Relaxed structures from a DFT study of these cases:
- an N vacancy with added F near the interface of pseudomorphic Al0.25Ga0.75N on GaN(0001)
- an N vacancy near the interface of pseudomorphic Al0.25Ga0.75N on GaN(0001)

They can include metastable forms and reference structures, such as a clean host or a free molecule. Learned potentials proposed many of the starting structures, and made any amorphous part.

A periodic cell (Al20FGa140N160, net moment 1 μB), relaxed in r2SCAN:
321
Lattice="12.7344 0 0 0 11.0283 0 0 0 25.7721" pbc="T T T"
N 6.398 7.374 0.612
N 12.689 7.374 0.612
N 3.176 1.839 0.661
N 6.362 1.84 0.709
N 9.543 1.843 0.664
N 12.725 1.84 0.709
N 1.579 4.57 0.667
N 4.774 4.57 0.667
N 7.949 4.597 0.706
N 11.138 4.597 0.706
N 3.176 7.352 0.699
N 9.543 7.359 0.701
N 1.58 10.115 0.699
N 4.773 10.115 0.7
N 7.957 10.115 0.705
N 11.131 10.115 0.705
Ga 1.519 6.417 1.214
Ga 4.833 6.417 1.214
Ga 1.588 0.93 1.336
Ga 4.764 0.93 1.336
Ga 7.959 0.926 1.337
Ga 11.128 0.926 1.337
Ga 3.176 3.676 1.332
Ga 9.543 3.674 1.336
Ga 7.954 6.439 1.329
Ga 11.133 6.439 1.329
Ga 3.176 9.214 1.299
Ga 6.367 9.188 1.325
Ga 9.543 9.193 1.344
Ga 12.72 9.188 1.325
Ga 6.36 3.676 1.35
Ga 12.727 3.676 1.35
N 1.481 6.432 3.131
N 4.871 6.432 3.131
N 1.59 0.917 3.293
N 4.762 0.917 3.293
N 7.954 0.923 3.293
N 11.133 0.923 3.293
N 3.176 3.688 3.288
N 6.354 3.679 3.301
N 9.543 3.676 3.292
N 12.732 3.679 3.301
N 7.959 6.436 3.287
N 11.127 6.436 3.287
N 3.176 9.179 3.292
N 6.364 9.197 3.285
N 9.543 9.193 3.297
N 12.723 9.197 3.285
Ga 3.176 7.281 3.47
Ga 6.359 1.843 3.932
Ga 9.543 1.841 3.936
Ga 12.728 1.843 3.932
Ga 3.176 1.854 3.933
Ga 1.591 4.635 3.946
Ga 4.761 4.635 3.946
Ga 7.949 4.596 3.93
Ga 11.138 4.596 3.93
Ga 6.368 7.357 3.91
Ga 9.543 7.352 3.929
Ga 12.719 7.357 3.91
Ga 1.578 10.108 3.932
Ga 4.775 10.108 3.933
Ga 7.953 10.114 3.93
Ga 11.134 10.114 3.93
F 3.176 6.032 4.857
N 3.176 1.846 5.892
N 6.376 1.83 5.888
N 9.543 1.831 5.892
N 12.711 1.83 5.888
N 1.532 4.565 5.931
N 4.82 4.565 5.931
N 7.96 4.593 5.889
N 11.127 4.593 5.889
N 0.012 7.344 5.877
N 6.341 7.344 5.877
N 9.543 7.348 5.886
N 1.575 10.134 5.888
N 4.777 10.134 5.888
N 7.949 10.097 5.888
N 11.138 10.097 5.888
Ga 1.573 0.944 6.529
Ga 4.779 0.944 6.529
Ga 7.956 0.906 6.527
Ga 11.131 0.906 6.527
Ga 3.176 3.688 6.532
Ga 6.387 3.657 6.547
Ga 9.543 3.673 6.527
Ga 12.7 3.657 6.547
Ga 7.949 6.429 6.521
Ga 11.137 6.429 6.521
N 3.176 7.45 6.479
Ga -0.001 9.182 6.529
Ga 6.353 9.182 6.529
Ga 9.543 9.182 6.525
Ga 1.547 6.396 6.609
Ga 4.805 6.396 6.609
Ga 3.176 9.329 6.592
N 1.579 0.921 8.486
N 4.773 0.922 8.486
N 7.954 0.909 8.483
N 11.132 0.909 8.483
N 3.176 3.674 8.495
N 6.373 3.662 8.505
N 9.543 3.671 8.484
N 12.713 3.662 8.505
N 7.953 6.429 8.48
N 11.133 6.429 8.48
N 6.358 9.183 8.486
N 9.543 9.183 8.483
N 12.728 9.183 8.486
N 1.553 6.408 8.562
N 4.799 6.408 8.562
N 3.176 9.229 8.551
Ga 3.176 1.835 9.123
Ga 6.369 1.829 9.131
Ga 9.543 1.833 9.118
Ga 12.718 1.829 9.131
Ga 7.957 4.593 9.127
Ga 11.13 4.593 9.127
Ga 3.176 7.345 9.12
Ga 6.375 7.35 9.148
Ga 9.543 7.344 9.119
Ga 12.711 7.35 9.148
Ga 1.565 10.121 9.148
Ga 4.787 10.121 9.148
Ga 7.953 10.102 9.121
Ga 11.133 10.102 9.121
Ga 1.577 4.571 9.15
Ga 4.775 4.57 9.15
N 3.176 1.83 11.078
N 6.362 1.829 11.085
N 9.543 1.834 11.072
N 12.724 1.829 11.085
N 1.585 4.582 11.101
N 4.766 4.582 11.101
N 7.956 4.594 11.083
N 11.131 4.594 11.083
N 3.176 7.347 11.085
N 9.543 7.345 11.077
N 6.368 7.352 11.094
N 12.719 7.352 11.094
N 1.575 10.11 11.096
N 4.778 10.11 11.096
N 7.951 10.106 11.077
N 11.136 10.106 11.077
Ga 1.584 0.919 11.726
Ga 4.768 0.919 11.726
Ga 7.956 0.914 11.718
Ga 11.131 0.914 11.718
Ga 3.176 3.664 11.731
Ga 6.365 3.669 11.714
Ga 9.543 3.67 11.718
Ga 12.721 3.669 11.714
Ga 1.583 6.429 11.717
Ga 4.769 6.429 11.717
Ga 7.954 6.429 11.726
Ga 11.132 6.429 11.726
Ga 3.176 9.186 11.707
Ga 6.365 9.187 11.73
Ga 9.543 9.184 11.705
Ga 12.721 9.187 11.729
N 1.615 0.935 13.683
N 4.737 0.935 13.683
N 7.983 0.932 13.677
N 11.103 0.932 13.677
N 3.176 3.635 13.687
N 9.543 3.635 13.677
N 6.362 3.671 13.658
N 12.724 3.671 13.659
N 1.552 6.447 13.679
N 4.799 6.448 13.678
N 7.923 6.447 13.682
N 11.164 6.447 13.682
N 3.176 9.188 13.655
N 6.361 9.152 13.684
N 9.543 9.186 13.652
N 12.725 9.152 13.684
Al 3.176 1.835 14.286
Ga 6.361 1.834 14.294
Al 9.543 1.834 14.279
Ga 12.725 1.834 14.294
Ga 1.583 4.592 14.293
Ga 4.769 4.592 14.293
Ga 7.953 4.591 14.294
Ga 11.133 4.591 14.294
Ga 3.176 7.349 14.29
Al 6.36 7.348 14.28
Ga 9.543 7.35 14.295
Al 12.727 7.348 14.28
Ga 1.585 10.106 14.293
Ga 4.767 10.106 14.293
Ga 7.953 10.106 14.294
Ga 11.133 10.106 14.294
N 3.176 1.835 16.176
N 9.543 1.835 16.171
N 6.361 1.871 16.248
N 12.726 1.871 16.248
N 1.553 4.574 16.248
N 4.799 4.575 16.248
N 7.921 4.574 16.248
N 11.165 4.574 16.248
N 6.36 7.349 16.173
N 12.727 7.35 16.172
N 3.176 7.385 16.246
N 9.543 7.386 16.248
N 1.615 10.089 16.248
N 4.737 10.088 16.248
N 7.983 10.089 16.248
N 11.103 10.089 16.248
Ga 1.589 0.92 16.849
Ga 4.763 0.919 16.849
Ga 7.958 0.92 16.849
Ga 11.128 0.92 16.849
Ga 3.176 3.667 16.849
Al 6.36 3.673 16.845
Ga 9.543 3.665 16.849
Al 12.726 3.673 16.845
Ga 1.578 6.434 16.848
Ga 4.774 6.435 16.848
Ga 7.945 6.434 16.849
Ga 11.141 6.434 16.849
Al 3.176 9.187 16.845
Ga 6.36 9.181 16.849
Al 9.543 9.188 16.845
Ga 12.726 9.181 16.849
N 6.36 3.674 18.734
N 12.726 3.674 18.734
N 3.176 9.189 18.735
N 9.543 9.19 18.734
N 1.617 0.936 18.803
N 4.736 0.936 18.803
N 7.985 0.937 18.804
N 11.101 0.937 18.804
N 3.176 3.636 18.804
N 9.543 3.635 18.802
N 1.551 6.451 18.804
N 4.801 6.451 18.804
N 7.918 6.45 18.803
N 11.168 6.45 18.803
N 6.36 9.151 18.804
N 12.726 9.151 18.804
Al 3.176 1.835 19.403
Ga 6.36 1.842 19.406
Al 9.543 1.837 19.407
Ga 12.726 1.842 19.406
Ga 1.577 4.59 19.404
Ga 4.774 4.59 19.404
Ga 7.947 4.589 19.404
Ga 11.14 4.589 19.404
Ga 3.176 7.358 19.405
Al 6.36 7.351 19.404
Ga 9.543 7.359 19.403
Al 12.726 7.351 19.404
Ga 1.59 10.105 19.405
Ga 4.762 10.105 19.405
Ga 7.958 10.106 19.406
Ga 11.128 10.106 19.406
N 3.176 1.834 21.289
N 9.543 1.838 21.295
N 6.361 7.353 21.292
N 12.726 7.353 21.292
N 6.361 1.873 21.361
N 12.726 1.873 21.361
N 1.549 4.574 21.36
N 4.803 4.575 21.36
N 7.921 4.574 21.358
N 11.166 4.574 21.358
N 3.176 7.39 21.363
N 9.543 7.392 21.357
N 1.618 10.091 21.361
N 4.734 10.091 21.361
N 7.987 10.092 21.361
N 11.1 10.092 21.361
Ga 1.59 0.924 21.965
Ga 4.762 0.924 21.965
Ga 7.959 0.923 21.968
Ga 11.128 0.923 21.968
Ga 3.176 3.664 21.953
Al 6.364 3.673 21.961
Ga 9.543 3.668 21.968
Al 12.722 3.673 21.961
Ga 1.576 6.436 21.959
Ga 4.776 6.436 21.959
Ga 7.949 6.434 21.957
Ga 11.137 6.434 21.957
Al 3.176 9.192 21.963
Ga 6.361 9.187 21.957
Al 9.543 9.191 21.965
Ga 12.725 9.187 21.957
N 6.368 3.671 23.849
N 12.719 3.671 23.849
N 1.618 0.942 23.922
N 4.734 0.942 23.921
N 7.988 0.941 23.924
N 11.099 0.941 23.924
N 3.176 3.628 23.903
N 9.543 3.636 23.923
N 7.925 6.449 23.908
N 11.162 6.449 23.908
N 1.545 6.452 23.917
N 4.807 6.453 23.918
N 3.176 9.195 23.857
N 6.363 9.16 23.909
N 9.543 9.191 23.858
N 12.723 9.16 23.909
Al 3.176 1.838 24.534
Ga 6.362 1.843 24.528
Al 9.543 1.841 24.538
Ga 12.724 1.843 24.528
Ga 1.579 4.578 24.497
Ga 4.774 4.578 24.497
Ga 7.948 4.594 24.524
Ga 11.138 4.594 24.524
Ga 3.176 7.359 24.506
Al 6.377 7.361 24.501
Ga 9.543 7.357 24.521
Al 12.71 7.361 24.501
Ga 1.583 10.112 24.516
Ga 4.77 10.112 24.516
Ga 7.958 10.111 24.525
Ga 11.129 10.111 24.525

A periodic cell (Al20FGa140N160, charge +1), relaxed in r2SCAN:
321
Lattice="12.7344 0 0 0 11.0283 0 0 0 25.7721" pbc="T T T"
N 3.174 1.846 0.666
N 6.355 1.844 0.707
N 9.534 1.846 0.655
N 12.727 1.849 0.706
N 1.581 4.604 0.717
N 4.767 4.598 0.709
N 7.944 4.599 0.702
N 11.133 4.586 0.69
N 3.168 7.357 0.718
N 6.349 7.358 0.66
N 9.523 7.367 0.686
N 12.716 7.363 0.668
N 1.591 10.12 0.7
N 4.757 10.111 0.712
N 7.943 10.115 0.703
N 11.117 10.127 0.691
Ga 1.587 0.931 1.326
Ga 4.761 0.925 1.326
Ga 7.951 0.927 1.323
Ga 11.123 0.94 1.316
Ga 3.177 3.676 1.33
Ga 6.357 3.679 1.337
Ga 9.536 3.675 1.319
Ga 12.725 3.683 1.337
Ga 1.573 6.444 1.331
Ga 4.769 6.438 1.328
Ga 7.934 6.44 1.314
Ga 11.106 6.428 1.271
Ga 3.17 9.193 1.347
Ga 6.353 9.19 1.325
Ga 9.533 9.2 1.326
Ga 12.717 9.221 1.284
N 11.072 6.416 3.222
N 12.704 9.247 3.24
N 1.582 0.927 3.289
N 4.764 0.919 3.287
N 7.95 0.925 3.284
N 11.125 0.954 3.275
N 3.174 3.683 3.295
N 6.361 3.676 3.295
N 9.537 3.685 3.281
N 12.729 3.691 3.301
N 4.763 6.431 3.289
N 7.933 6.436 3.273
N 1.539 6.464 3.322
N 3.164 9.184 3.313
N 6.351 9.192 3.285
N 9.533 9.2 3.285
Ga 12.618 7.401 3.728
Ga 3.177 1.837 3.915
Ga 6.358 1.837 3.92
Ga 12.725 1.849 3.921
Ga 9.531 1.855 3.918
Ga 1.585 4.609 3.92
Ga 4.774 4.594 3.925
Ga 7.949 4.603 3.916
Ga 11.128 4.598 3.906
Ga 3.179 7.344 3.939
Ga 6.356 7.358 3.914
Ga 9.514 7.36 3.897
Ga 1.573 10.115 3.917
Ga 4.762 10.109 3.925
Ga 7.939 10.118 3.917
Ga 11.107 10.153 3.901
N 12.209 7.644 5.693
N 3.197 1.79 5.874
N 6.364 1.83 5.88
N 0.001 1.852 5.884
N 9.521 1.877 5.875
N 1.644 4.527 5.89
N 4.8 4.576 5.891
N 7.965 4.609 5.879
N 11.157 4.595 5.876
N 3.355 7.317 5.907
F 0.991 7.43 5.911
N 6.427 7.366 5.87
N 9.537 7.378 5.862
N 1.565 10.1 5.885
N 4.764 10.091 5.885
N 7.937 10.123 5.876
N 11.047 10.23 5.859
Ga 1.591 0.919 6.52
Ga 4.79 0.89 6.523
Ga 7.954 0.924 6.52
Ga 11.107 0.999 6.525
Ga 3.25 3.582 6.527
Ga 0.013 3.676 6.54
Ga 6.392 3.658 6.525
Ga 9.542 3.687 6.523
Ga 4.922 6.41 6.54
Ga 7.974 6.437 6.525
Ga 3.18 9.169 6.533
Ga 6.365 9.194 6.523
Ga 9.521 9.219 6.516
Ga 12.616 9.405 6.541
Ga 11.028 6.377 6.564
Ga 2.093 6.141 6.726
N 1.598 0.911 8.474
N 4.787 0.908 8.476
N 7.968 0.916 8.475
N 11.146 0.925 8.478
N 0.015 3.672 8.49
N 3.204 3.659 8.481
N 6.386 3.667 8.481
N 9.565 3.678 8.476
N 1.655 6.391 8.539
N 4.811 6.418 8.492
N 7.983 6.43 8.477
N 11.159 6.421 8.481
N 3.188 9.176 8.486
N 6.374 9.183 8.477
N 9.556 9.188 8.472
N 12.73 9.191 8.457
Ga 0.006 1.826 9.126
Ga 3.197 1.816 9.127
Ga 6.377 1.829 9.123
Ga 9.552 1.839 9.124
Ga 4.798 4.579 9.134
Ga 7.974 4.593 9.125
Ga 11.154 4.58 9.137
Ga 0.025 7.346 9.089
Ga 6.397 7.351 9.133
Ga 9.562 7.357 9.129
Ga 1.599 10.104 9.119
Ga 4.787 10.103 9.124
Ga 7.961 10.11 9.12
Ga 11.134 10.116 9.129
Ga 1.61 4.542 9.178
Ga 3.242 7.359 9.171
N 0.02 7.345 11.04
N 0.008 1.828 11.075
N 3.192 1.828 11.072
N 6.375 1.83 11.074
N 9.558 1.836 11.07
N 1.607 4.579 11.105
N 4.784 4.588 11.081
N 7.972 4.593 11.075
N 11.153 4.59 11.08
N 3.206 7.345 11.1
N 6.384 7.348 11.076
N 9.566 7.347 11.073
N 1.597 10.102 11.068
N 4.787 10.104 11.074
N 7.965 10.106 11.071
N 11.152 10.106 11.072
Ga 1.6 0.912 11.72
Ga 4.785 0.913 11.721
Ga 7.968 0.915 11.719
Ga 11.147 0.916 11.72
Ga 0.005 3.663 11.723
Ga 3.202 3.66 11.735
Ga 6.38 3.668 11.711
Ga 9.559 3.67 11.723
Ga 1.603 6.428 11.722
Ga 4.799 6.424 11.733
Ga 7.973 6.429 11.724
Ga 11.162 6.432 11.713
Ga 0.009 9.18 11.712
Ga 3.193 9.191 11.717
Ga 6.377 9.185 11.722
Ga 9.557 9.188 11.709
N 9.556 9.187 13.649
N 1.628 0.932 13.673
N 4.751 0.933 13.674
N 7.996 0.933 13.673
N 11.117 0.933 13.673
N 3.192 3.634 13.683
N 9.557 3.638 13.675
N 0.005 3.67 13.659
N 6.375 3.672 13.652
N 1.567 6.448 13.673
N 4.816 6.446 13.681
N 7.937 6.448 13.675
N 11.184 6.449 13.667
N 0.005 9.148 13.666
N 3.189 9.188 13.655
N 6.373 9.151 13.675
Ga 0.005 1.832 14.298
Al 3.189 1.831 14.285
Ga 6.373 1.834 14.296
Al 9.556 1.835 14.281
Ga 1.598 4.591 14.297
Ga 4.785 4.59 14.301
Ga 7.965 4.591 14.297
Ga 11.148 4.594 14.296
Al 0.007 7.349 14.282
Ga 3.191 7.349 14.296
Al 6.376 7.35 14.284
Ga 9.56 7.35 14.293
Ga 1.596 10.105 14.295
Ga 4.782 10.106 14.297
Ga 7.965 10.106 14.295
Ga 11.148 10.104 14.292
N 3.186 1.835 16.174
N 9.553 1.836 16.171
N 0.003 1.871 16.248
N 6.369 1.872 16.247
N 1.564 4.576 16.247
N 4.809 4.575 16.25
N 7.93 4.575 16.247
N 11.176 4.577 16.246
N 0.003 7.351 16.171
N 3.186 7.386 16.247
N 6.371 7.351 16.173
N 9.555 7.386 16.245
N 1.624 10.089 16.246
N 4.747 10.089 16.248
N 7.992 10.09 16.246
N 11.115 10.089 16.244
Al 0.002 3.675 16.848
Al 6.369 3.674 16.85
Al 3.185 9.188 16.849
Al 9.553 9.189 16.847
Ga 1.6 0.92 16.855
Ga 4.771 0.921 16.854
Ga 7.967 0.921 16.852
Ga 11.138 0.92 16.852
Ga 3.185 3.666 16.854
Ga 9.553 3.667 16.852
Ga 1.588 6.435 16.854
Ga 4.784 6.435 16.854
Ga 7.956 6.436 16.853
Ga 11.152 6.436 16.853
Ga 0.002 9.181 16.853
Ga 6.369 9.182 16.853
N 6.365 3.676 18.738
N 12.733 3.677 18.737
N 3.181 9.19 18.738
N 9.549 9.191 18.736
N 1.623 0.938 18.808
N 4.74 0.938 18.808
N 7.99 0.939 18.805
N 11.108 0.938 18.805
N 3.182 3.638 18.807
N 9.55 3.639 18.806
N 1.557 6.453 18.807
N 4.806 6.452 18.807
N 7.924 6.453 18.806
N 11.174 6.453 18.807
N 6.365 9.153 18.806
N 12.733 9.152 18.807
Al 3.182 1.839 19.41
Ga 6.365 1.845 19.411
Al 9.548 1.838 19.407
Ga 12.733 1.845 19.409
Ga 1.585 4.593 19.411
Ga 4.779 4.592 19.411
Ga 7.951 4.592 19.409
Ga 11.147 4.592 19.41
Ga 3.182 7.359 19.411
Al 6.364 7.353 19.409
Ga 9.549 7.359 19.409
Al 12.733 7.353 19.41
Ga 1.596 10.106 19.412
Ga 4.767 10.107 19.411
Ga 7.962 10.107 19.408
Ga 11.135 10.107 19.409
N 3.179 1.841 21.299
N 9.544 1.84 21.295
N 6.359 7.355 21.297
N 12.729 7.355 21.299
N 6.361 1.878 21.367
N 12.73 1.879 21.366
N 1.555 4.58 21.368
N 4.802 4.579 21.369
N 7.919 4.578 21.365
N 11.17 4.579 21.367
N 3.177 7.392 21.368
N 9.545 7.392 21.366
N 1.619 10.093 21.369
N 4.736 10.093 21.368
N 7.984 10.093 21.364
N 11.105 10.094 21.366
Ga 1.593 0.927 21.967
Ga 4.763 0.925 21.97
Ga 7.959 0.925 21.966
Ga 11.131 0.928 21.964
Ga 3.178 3.672 21.97
Al 6.36 3.678 21.968
Ga 9.543 3.671 21.962
Al 12.731 3.679 21.967
Ga 1.58 6.439 21.97
Ga 4.774 6.439 21.969
Ga 7.944 6.439 21.963
Ga 11.143 6.44 21.966
Al 3.178 9.192 21.97
Ga 6.36 9.186 21.967
Al 9.543 9.194 21.963
Ga 12.729 9.186 21.968
N 1.619 0.946 23.925
N 4.731 0.942 23.928
N 7.983 0.944 23.923
N 11.099 0.949 23.921
N 3.174 3.641 23.93
N 9.539 3.64 23.919
N 6.356 3.679 23.862
N 12.73 3.681 23.86
N 1.547 6.458 23.93
N 4.797 6.457 23.928
N 7.909 6.456 23.92
N 11.167 6.458 23.926
N 3.176 9.191 23.863
N 6.356 9.154 23.925
N 9.537 9.198 23.854
N 12.725 9.157 23.928
Al 3.175 1.843 24.535
Ga 6.357 1.846 24.523
Al 9.539 1.844 24.527
Ga 12.727 1.848 24.52
Ga 1.58 4.599 24.527
Ga 4.77 4.597 24.524
Ga 7.944 4.597 24.518
Ga 11.137 4.59 24.509
Ga 3.173 7.36 24.528
Al 6.354 7.357 24.531
Ga 9.533 7.365 24.506
Al 12.724 7.358 24.531
Ga 1.591 10.115 24.517
Ga 4.761 10.11 24.526
Ga 7.95 10.113 24.519
Ga 11.123 10.117 24.51

A periodic cell (Al20FGa140N160, charge +1), relaxed in r2SCAN:
321
Lattice="12.7344 0 0 0 11.0283 0 0 0 25.7721" pbc="T T T"
N 0.002 1.836 0.705
N 3.187 1.847 0.66
N 6.363 1.858 0.705
N 9.553 1.854 0.673
N 1.594 4.585 0.696
N 4.781 4.604 0.705
N 7.968 4.603 0.716
N 11.156 4.598 0.714
N 0.014 7.363 0.656
N 3.202 7.37 0.683
N 6.364 7.367 0.654
N 9.527 7.386 0.684
N 1.599 10.117 0.701
N 4.772 10.122 0.704
N 7.947 10.132 0.697
N 11.138 10.119 0.71
Ga 1.605 0.929 1.32
Ga 4.774 0.934 1.326
Ga 7.956 0.942 1.323
Ga 11.136 0.932 1.334
Ga 0.006 3.667 1.338
Ga 3.191 3.676 1.327
Ga 6.372 3.69 1.343
Ga 9.563 3.686 1.348
Ga 1.622 6.429 1.257
Ga 4.787 6.445 1.315
Ga 7.945 6.448 1.319
Ga 11.117 6.449 1.263
Ga 0.001 9.208 1.3
Ga 3.189 9.199 1.329
Ga 6.363 9.198 1.322
Ga 9.533 9.219 1.331
N 10.97 6.856 3.13
N 1.655 6.426 3.225
N 1.626 0.912 3.282
N 4.774 0.934 3.288
N 11.141 0.922 3.3
N 7.933 0.967 3.282
N 0.048 3.595 3.289
N 3.185 3.688 3.292
N 6.373 3.7 3.301
N 9.576 3.69 3.316
N 4.772 6.438 3.276
N 7.898 6.445 3.277
N 0.031 9.247 3.304
N 3.191 9.191 3.293
N 6.35 9.204 3.285
N 9.479 9.314 3.282
Ga 0.093 7.398 3.65
Ga 0.032 1.778 3.93
Ga 9.533 1.828 3.932
Ga 3.193 1.855 3.921
Ga 6.353 1.869 3.929
Ga 1.578 4.6 3.911
Ga 4.777 4.607 3.919
Ga 7.972 4.615 3.937
Ga 3.208 7.358 3.904
Ga 6.333 7.368 3.922
Ga 9.382 7.498 3.896
Ga 1.631 10.13 3.927
Ga 4.772 10.127 3.923
Ga 11.12 10.108 3.913
Ga 7.903 10.176 3.929
Ga 11.214 4.34 4.1
N 11.611 6.158 4.346
N 9.448 7.376 5.848
N 0.014 1.785 5.894
N 3.188 1.841 5.882
N 6.352 1.836 5.888
N 9.509 1.773 5.888
N 1.561 4.588 5.884
N 4.761 4.598 5.883
N 7.947 4.58 5.897
N 3.192 7.35 5.873
N 6.339 7.353 5.879
N 1.621 10.119 5.889
N 4.765 10.108 5.884
N 7.932 10.101 5.886
N 11.133 10.081 5.88
N 11.096 4.335 6.051
F 0.258 7.525 6.135
Ga 10.951 6.256 6.288
Ga 1.623 0.93 6.543
Ga 4.774 0.914 6.53
Ga 7.921 0.889 6.54
Ga 11.118 0.923 6.529
Ga 3.192 3.659 6.526
Ga 6.348 3.669 6.53
Ga 4.792 6.425 6.532
Ga 7.906 6.42 6.53
Ga 3.196 9.185 6.542
Ga 6.352 9.184 6.528
Ga 9.52 9.184 6.534
Ga 0.018 3.598 6.602
Ga 9.461 3.571 6.6
Ga 1.791 6.32 6.619
Ga 0.015 9.433 6.621
N 11.146 6.419 8.319
N 1.594 0.906 8.491
N 4.768 0.91 8.482
N 7.945 0.903 8.49
N 11.134 0.909 8.482
N 0.019 3.648 8.53
N 9.512 3.647 8.53
N 3.178 3.669 8.478
N 6.352 3.667 8.484
N 1.604 6.415 8.502
N 4.769 6.426 8.482
N 7.947 6.42 8.476
N 3.181 9.178 8.489
N 6.357 9.179 8.479
N 9.544 9.184 8.479
N 12.732 9.204 8.503
Ga 3.185 1.831 9.132
Ga 6.359 1.829 9.13
Ga 9.535 1.813 9.148
Ga 12.73 1.81 9.149
Ga 4.769 4.588 9.13
Ga 7.937 4.588 9.141
Ga 11.132 4.591 9.073
Ga 6.365 7.346 9.127
Ga 9.563 7.328 9.073
Ga 12.706 7.33 9.066
Ga 4.777 10.105 9.13
Ga 7.945 10.095 9.129
Ga 11.119 10.108 9.144
Ga 1.597 4.569 9.162
Ga 3.197 7.352 9.154
Ga 1.607 10.107 9.156
N 11.135 4.596 11.04
N 9.555 7.335 11.036
N 12.725 7.341 11.024
N 3.179 1.833 11.076
N 6.362 1.829 11.079
N 9.547 1.823 11.087
N 12.728 1.82 11.09
N 1.594 4.589 11.094
N 4.767 4.59 11.078
N 7.95 4.591 11.085
N 3.182 7.345 11.088
N 6.363 7.346 11.071
N 1.589 10.103 11.09
N 4.774 10.105 11.078
N 7.952 10.1 11.076
N 11.138 10.102 11.081
Ga 1.591 0.915 11.733
Ga 4.771 0.914 11.725
Ga 7.953 0.909 11.726
Ga 11.135 0.908 11.734
Ga 3.183 3.667 11.732
Ga 6.361 3.668 11.715
Ga 9.549 3.671 11.707
Ga 12.721 3.671 11.701
Ga 1.579 6.432 11.714
Ga 4.777 6.425 11.727
Ga 7.96 6.43 11.71
Ga 11.14 6.424 11.702
Ga 3.185 9.185 11.721
Ga 6.362 9.181 11.722
Ga 9.544 9.172 11.699
Ga 12.728 9.172 11.71
N 12.727 3.672 13.644
N 9.547 9.181 13.642
N 1.62 0.933 13.681
N 4.741 0.932 13.677
N 7.985 0.931 13.677
N 11.108 0.929 13.682
N 3.18 3.636 13.681
N 9.55 3.637 13.664
N 6.363 3.671 13.654
N 1.554 6.449 13.667
N 4.804 6.446 13.677
N 7.928 6.449 13.666
N 11.172 6.447 13.659
N 12.731 9.145 13.665
N 3.181 9.186 13.657
N 6.363 9.15 13.674
Al 3.181 1.833 14.287
Ga 6.364 1.834 14.297
Al 9.547 1.835 14.278
Ga 12.73 1.836 14.295
Ga 1.585 4.592 14.29
Ga 4.773 4.591 14.299
Ga 7.958 4.592 14.287
Ga 11.138 4.592 14.289
Ga 3.179 7.347 14.294
Al 6.367 7.348 14.28
Ga 9.55 7.346 14.29
Al 12.729 7.347 14.278
Ga 1.586 10.103 14.294
Ga 4.774 10.105 14.298
Ga 7.958 10.102 14.292
Ga 11.138 10.1 14.29
N 3.182 1.836 16.174
N 9.548 1.838 16.169
N 6.365 1.872 16.247
N 12.732 1.873 16.246
N 1.557 4.576 16.242
N 4.804 4.576 16.248
N 7.927 4.576 16.241
N 11.171 4.577 16.241
N 12.731 7.35 16.168
N 3.18 7.385 16.245
N 6.366 7.35 16.169
N 9.55 7.386 16.242
N 1.618 10.089 16.245
N 4.743 10.09 16.248
N 7.989 10.089 16.244
N 11.109 10.088 16.243
Ga 7.964 0.921 16.85
Ga 11.133 0.921 16.848
Al 6.367 3.675 16.846
Ga 9.549 3.669 16.849
Al 12.731 3.676 16.846
Ga 7.952 6.435 16.849
Al 3.181 9.189 16.846
Ga 6.366 9.181 16.85
Al 9.549 9.188 16.846
Ga 1.595 0.921 16.851
Ga 4.768 0.922 16.853
Ga 3.18 3.668 16.851
Ga 1.582 6.435 16.85
Ga 4.78 6.436 16.85
Ga 11.146 6.435 16.851
Ga 12.731 9.181 16.851
N 6.367 3.678 18.735
N 12.732 3.678 18.735
N 3.182 9.192 18.735
N 9.549 9.191 18.735
N 1.623 0.94 18.805
N 4.742 0.94 18.806
N 7.991 0.94 18.804
N 11.108 0.939 18.803
N 3.182 3.64 18.805
N 9.55 3.64 18.803
N 1.557 6.453 18.805
N 4.807 6.454 18.804
N 7.926 6.453 18.803
N 11.174 6.454 18.805
N 6.366 9.154 18.803
N 12.732 9.153 18.805
Al 3.182 1.84 19.406
Ga 6.367 1.847 19.408
Al 9.55 1.841 19.406
Ga 12.732 1.846 19.407
Ga 1.584 4.593 19.407
Ga 4.781 4.593 19.405
Ga 7.953 4.593 19.407
Ga 11.146 4.594 19.409
Ga 3.182 7.36 19.406
Al 6.367 7.354 19.404
Ga 9.55 7.361 19.408
Al 12.733 7.354 19.408
Ga 1.596 10.108 19.407
Ga 4.769 10.108 19.406
Ga 7.963 10.109 19.407
Ga 11.135 10.108 19.407
N 3.184 1.842 21.294
N 9.551 1.844 21.296
N -0.001 7.356 21.298
N 6.368 7.357 21.292
N -0.001 1.88 21.365
N 6.367 1.882 21.366
N 1.559 4.579 21.366
N 4.81 4.58 21.363
N 7.927 4.58 21.365
N 11.175 4.581 21.367
N 3.184 7.394 21.364
N 9.55 7.396 21.367
N 1.623 10.095 21.364
N 4.742 10.096 21.362
N 7.99 10.098 21.364
N 11.109 10.096 21.364
Ga 1.598 0.928 21.964
Ga 4.77 0.928 21.964
Ga 7.966 0.93 21.966
Ga 11.134 0.928 21.966
Al -0.001 3.679 21.965
Ga 3.186 3.672 21.962
Al 6.369 3.682 21.967
Ga 9.55 3.674 21.967
Ga 1.586 6.44 21.962
Ga 4.784 6.44 21.959
Ga 7.951 6.44 21.963
Ga 11.148 6.442 21.967
Al 3.184 9.197 21.961
Ga 6.366 9.188 21.962
Al 9.549 9.199 21.963
Ga 12.733 9.189 21.963
N 1.629 0.947 23.923
N 4.742 0.947 23.922
N 11.106 0.947 23.927
N 7.995 0.953 23.925
N 3.188 3.641 23.92
N 9.553 3.644 23.928
N -0.001 3.679 23.86
N 6.371 3.686 23.862
N 1.561 6.457 23.923
N 4.814 6.458 23.917
N 7.921 6.458 23.92
N 11.176 6.462 23.931
N -0.001 9.16 23.924
N 3.185 9.201 23.854
N 6.366 9.159 23.919
N 9.548 9.206 23.856
Ga 0 1.844 24.52
Al 3.187 1.845 24.529
Al 9.551 1.849 24.539
Ga 6.367 1.854 24.521
Ga 1.591 4.59 24.509
Ga 4.782 4.6 24.519
Ga 7.959 4.601 24.527
Ga 11.149 4.597 24.52
Al 0.005 7.362 24.521
Ga 3.193 7.367 24.502
Al 6.367 7.362 24.525
Ga 9.54 7.373 24.507
Ga 1.599 10.116 24.514
Ga 4.773 10.117 24.518
Ga 7.957 10.121 24.516
Ga 11.136 10.117 24.518
